Relaxed surfaces of CdBe4Te5 (I-4m2)

Miller indices refer to the conventional cell with roughly a = 4.1 Å, c = 29.8 Å. A slab's termination, or an adsorbate's site, needn't be the most stable one. Unless it was free, the lattice is the bulk crystal's, which may come from another functional.

A (1 1 10) slab (16 Be, 4 Cd and 20 Te atoms), relaxed in r2SCAN+rVV10 with the first 20 atoms held:
40
Lattice="5.7614 0 0 0 20.6561 0 0 0 21.1389" pbc="T T F"
Be 0 16.893 9.342
Te 4.321 18.869 9.255
Te 4.321 14.891 9.404
Cd 0 0.569 9.537
Te 4.321 10.897 9.537
Be 0 12.893 9.47
Be 0 8.9 9.604
Be 0 4.901 9.732
Te 4.321 6.903 9.67
Te 4.321 2.924 9.819
Te 1.44 16.86 11.32
Be 2.881 14.884 11.407
Be 2.881 10.885 11.535
Te 1.44 12.882 11.468
Te 1.44 8.888 11.602
Cd 2.881 19.216 11.602
Te 1.44 4.894 11.735
Be 2.881 6.892 11.669
Be 2.881 2.892 11.797
Te 1.44 0.916 11.884
Te 1.407 0.264 7.049
Te 1.332 16.882 7.261
Te 1.329 12.869 7.389
Te 1.097 5.054 7.525
Te 1.331 8.893 7.526
Cd 2.424 2.676 7.838
Be 2.444 18.924 7.809
Be 2.458 14.889 7.92
Be 2.469 10.897 8.056
Be 2.453 6.901 8.162
Be 5.333 12.884 12.977
Be 5.349 8.888 13.083
Be 5.339 4.896 13.218
Be 5.325 0.861 13.33
Cd 5.305 17.109 13.301
Te 4.212 10.892 13.613
Te 3.977 14.731 13.613
Te 4.21 6.916 13.75
Te 4.213 2.903 13.878
Te 4.288 19.521 14.09

A (1 1 10) slab with H added as an adsorbate (16 Be, 4 Cd, 1 H and 20 Te atoms, net moment 0.3 μB), relaxed in r2SCAN+rVV10 with the first 20 atoms held:
41
Lattice="5.7614 0 0 0 20.6561 0 0 0 21.1389" pbc="T T F"
Te 1.407 0.264 5.799
Te 1.332 16.882 6.011
Te 1.329 12.869 6.139
Te 1.097 5.054 6.275
Te 1.331 8.893 6.276
Cd 2.424 2.676 6.588
Be 2.444 18.924 6.559
Be 2.458 14.889 6.67
Be 2.469 10.897 6.806
Be 2.453 6.901 6.912
Te 4.321 18.869 8.005
Be 0 16.893 8.092
Be 0 12.893 8.22
Te 4.321 14.891 8.154
Cd 0 0.569 8.287
Te 4.321 10.897 8.287
Te 4.321 6.903 8.42
Be 0 8.9 8.354
Be 0 4.901 8.482
Te 4.321 2.924 8.569
Te 1.412 16.818 10.097
Te 1.392 12.881 10.232
Be 2.892 14.867 10.242
Te 1.436 8.895 10.346
Be 2.884 10.898 10.339
Te 1.422 4.909 10.435
Be 2.89 6.876 10.463
Te 1.488 0.85 10.64
Cd 2.987 19.115 10.586
H 4.37 0.829 10.679
Be 3.617 2.045 10.746
Be 5.347 8.881 11.831
Be 5.312 12.875 11.762
Be 5.173 0.86 11.869
Be 5.378 4.887 11.955
Cd 5.31 17.104 12.103
Te 4.197 10.881 12.399
Te 3.97 14.712 12.425
Te 4.216 6.924 12.513
Te 4.329 2.959 12.847
Te 4.356 19.48 13.016

A (1 1 10) slab with H added as an adsorbate (16 Be, 4 Cd, 1 H and 20 Te atoms, net moment 0.3 μB), relaxed in r2SCAN+rVV10 with the first 20 atoms held:
41
Lattice="5.7614 0 0 0 20.6561 0 0 0 21.1389" pbc="T T F"
Te 1.407 0.264 5.799
Te 1.332 16.882 6.011
Te 1.329 12.869 6.139
Te 1.097 5.054 6.275
Te 1.331 8.893 6.276
Cd 2.424 2.676 6.588
Be 2.444 18.924 6.559
Be 2.458 14.889 6.67
Be 2.469 10.897 6.806
Be 2.453 6.901 6.912
Te 4.321 18.869 8.005
Be 0 16.893 8.092
Be 0 12.893 8.22
Te 4.321 14.891 8.154
Cd 0 0.569 8.287
Te 4.321 10.897 8.287
Te 4.321 6.903 8.42
Be 0 8.9 8.354
Be 0 4.901 8.482
Te 4.321 2.924 8.569
Te 1.421 16.896 10.1
Te 1.395 12.915 10.232
Be 2.878 14.913 10.246
Te 1.446 8.912 10.344
Be 2.878 10.926 10.34
Te 1.47 4.904 10.464
Be 2.904 6.913 10.47
Cd 3.008 19.23 10.511
Te 1.454 0.92 10.64
Be 2.945 2.854 10.615
Be 5.36 8.913 11.832
Be 5.311 12.912 11.758
Be 5.373 4.901 11.978
Cd 5.295 17.164 12.103
Te 4.206 10.908 12.394
Te 3.975 14.756 12.42
Te 4.239 6.942 12.51
Be 5.725 0.913 12.586
Te 4.246 2.947 12.649
Te 4.322 19.58 12.938
H 0.772 1.126 13.684

A (1 1 10) slab with H added as an adsorbate (16 Be, 4 Cd, 1 H and 20 Te atoms, net moment 0.8 μB), relaxed in r2SCAN+rVV10 with the first 20 atoms held:
41
Lattice="5.7614 0 0 0 20.6561 0 0 0 21.1389" pbc="T T F"
Te 1.407 0.264 5.799
Te 1.332 16.882 6.011
Te 1.329 12.869 6.139
Te 1.097 5.054 6.275
Te 1.331 8.893 6.276
Cd 2.424 2.676 6.588
Be 2.444 18.924 6.559
Be 2.458 14.889 6.67
Be 2.469 10.897 6.806
Be 2.453 6.901 6.912
Te 4.321 18.869 8.005
Be 0 16.893 8.092
Be 0 12.893 8.22
Te 4.321 14.891 8.154
Cd 0 0.569 8.287
Te 4.321 10.897 8.287
Te 4.321 6.903 8.42
Be 0 8.9 8.354
Be 0 4.901 8.482
Te 4.321 2.924 8.569
Te 1.481 16.939 10.096
Te 1.401 12.917 10.229
Be 2.893 14.925 10.242
Te 1.443 8.904 10.349
Be 2.879 10.919 10.34
Te 1.455 4.898 10.452
Be 2.901 6.903 10.468
H 4.381 0.405 10.58
Be 2.907 2.879 10.599
Te 1.467 0.88 10.657
Cd 3.202 19.298 10.651
Be 5.315 12.874 11.75
Be 5.097 0.666 11.806
Be 5.355 8.87 11.836
Be 5.353 4.847 11.947
Cd 5.391 17.095 12.119
Te 4.207 10.875 12.393
Te 3.998 14.727 12.407
Te 4.234 6.89 12.517
Te 4.245 2.856 12.613
Te 4.438 19.396 13.201

A (1 1 10) slab (16 Be, 4 Cd and 20 Te atoms), relaxed in r2SCAN+rVV10 with the first 20 atoms held:
40
Lattice="5.7614 0 0 0 20.6561 0 0 0 21.1389" pbc="T T F"
Te 1.407 0.264 5.799
Te 1.332 16.882 6.011
Te 1.329 12.869 6.139
Te 1.097 5.054 6.275
Te 1.331 8.893 6.276
Cd 2.424 2.676 6.588
Be 2.444 18.924 6.559
Be 2.458 14.889 6.67
Be 2.469 10.897 6.806
Be 2.453 6.901 6.912
Te 4.321 18.869 8.005
Be 0 16.893 8.092
Be 0 12.893 8.22
Te 4.321 14.891 8.154
Cd 0 0.569 8.287
Te 4.321 10.897 8.287
Te 4.321 6.903 8.42
Be 0 8.9 8.354
Be 0 4.901 8.482
Te 4.321 2.924 8.569
Te 1.452 16.874 10.099
Te 1.396 12.897 10.235
Be 2.876 14.878 10.243
Be 2.871 10.907 10.34
Te 1.45 8.893 10.351
Te 1.49 4.88 10.454
Be 2.905 6.904 10.464
Te 1.539 0.853 10.615
Be 2.935 2.876 10.598
Cd 3.061 19.155 10.551
Be 5.364 8.883 11.839
Be 5.312 12.878 11.763
Be 5.401 4.887 11.951
Be 5.451 0.849 12.098
Cd 5.353 17.078 12.104
Te 4.21 10.878 12.398
Te 3.974 14.728 12.427
Te 4.253 6.896 12.514
Te 4.305 2.884 12.638
Te 4.451 19.522 12.979

A (1 1 10) slab (16 Be, 4 Cd and 20 Te atoms), relaxed in HSE06+D4 with the first 20 atoms held:
40
Lattice="5.7614 0 0 0 20.6561 0 0 0 21.1389" pbc="T T F"
Te 1.407 0.264 5.799
Te 1.332 16.882 6.011
Te 1.329 12.869 6.139
Te 1.097 5.054 6.275
Te 1.331 8.893 6.276
Cd 2.424 2.676 6.588
Be 2.444 18.924 6.559
Be 2.458 14.889 6.67
Be 2.469 10.897 6.806
Be 2.453 6.901 6.912
Te 4.321 18.869 8.005
Be 0 16.893 8.092
Be 0 12.893 8.22
Te 4.321 14.891 8.154
Cd 0 0.569 8.287
Te 4.321 10.897 8.287
Te 4.321 6.903 8.42
Be 0 8.9 8.354
Be 0 4.901 8.482
Te 4.321 2.924 8.569
Te 1.46 16.859 10.059
Te 1.408 12.896 10.194
Be 2.873 14.871 10.192
Te 1.46 8.901 10.31
Be 2.864 10.91 10.293
Te 1.493 4.901 10.416
Be 2.894 6.917 10.42
Cd 3.022 19.163 10.502
Te 1.549 0.883 10.587
Be 2.921 2.905 10.558
Be 5.312 12.876 11.684
Be 5.363 8.889 11.759
Be 5.396 4.904 11.879
Be 5.444 0.876 12.022
Cd 5.351 17.07 12.039
Te 4.22 10.88 12.315
Te 4.258 6.91 12.436
Te 3.978 14.717 12.35
Te 4.307 2.905 12.563
Te 4.465 19.537 12.88

A (1 1 10) slab with H added as an adsorbate (16 Be, 4 Cd, 1 H and 20 Te atoms), relaxed in HSE06+D4 with the first 20 atoms held:
41
Lattice="5.7614 0 0 0 20.6561 0 0 0 21.1389" pbc="T T F"
Te 1.407 0.264 5.799
Te 1.332 16.882 6.011
Te 1.329 12.869 6.139
Te 1.097 5.054 6.275
Te 1.331 8.893 6.276
Cd 2.424 2.676 6.588
Be 2.444 18.924 6.559
Be 2.458 14.889 6.67
Be 2.469 10.897 6.806
Be 2.453 6.901 6.912
Te 4.321 18.869 8.005
Be 0 16.893 8.092
Be 0 12.893 8.22
Te 4.321 14.891 8.154
Cd 0 0.569 8.287
Te 4.321 10.897 8.287
Te 4.321 6.903 8.42
Be 0 8.9 8.354
Be 0 4.901 8.482
Te 4.321 2.924 8.569
Te 1.417 16.804 10.06
Te 1.401 12.878 10.196
Be 2.889 14.858 10.195
Te 1.447 8.896 10.309
Be 2.879 10.899 10.296
Te 1.439 4.911 10.398
Be 2.887 6.881 10.422
Cd 2.949 19.123 10.543
H 4.358 0.824 10.626
Te 1.481 0.874 10.627
Be 3.608 2.043 10.707
Be 5.309 12.869 11.692
Be 5.154 0.867 11.815
Be 5.347 8.881 11.762
Be 5.38 4.889 11.886
Cd 5.305 17.098 12.046
Te 4.207 10.877 12.327
Te 4.228 6.924 12.44
Te 3.973 14.7 12.354
Te 4.331 2.971 12.776
Te 4.358 19.488 12.943
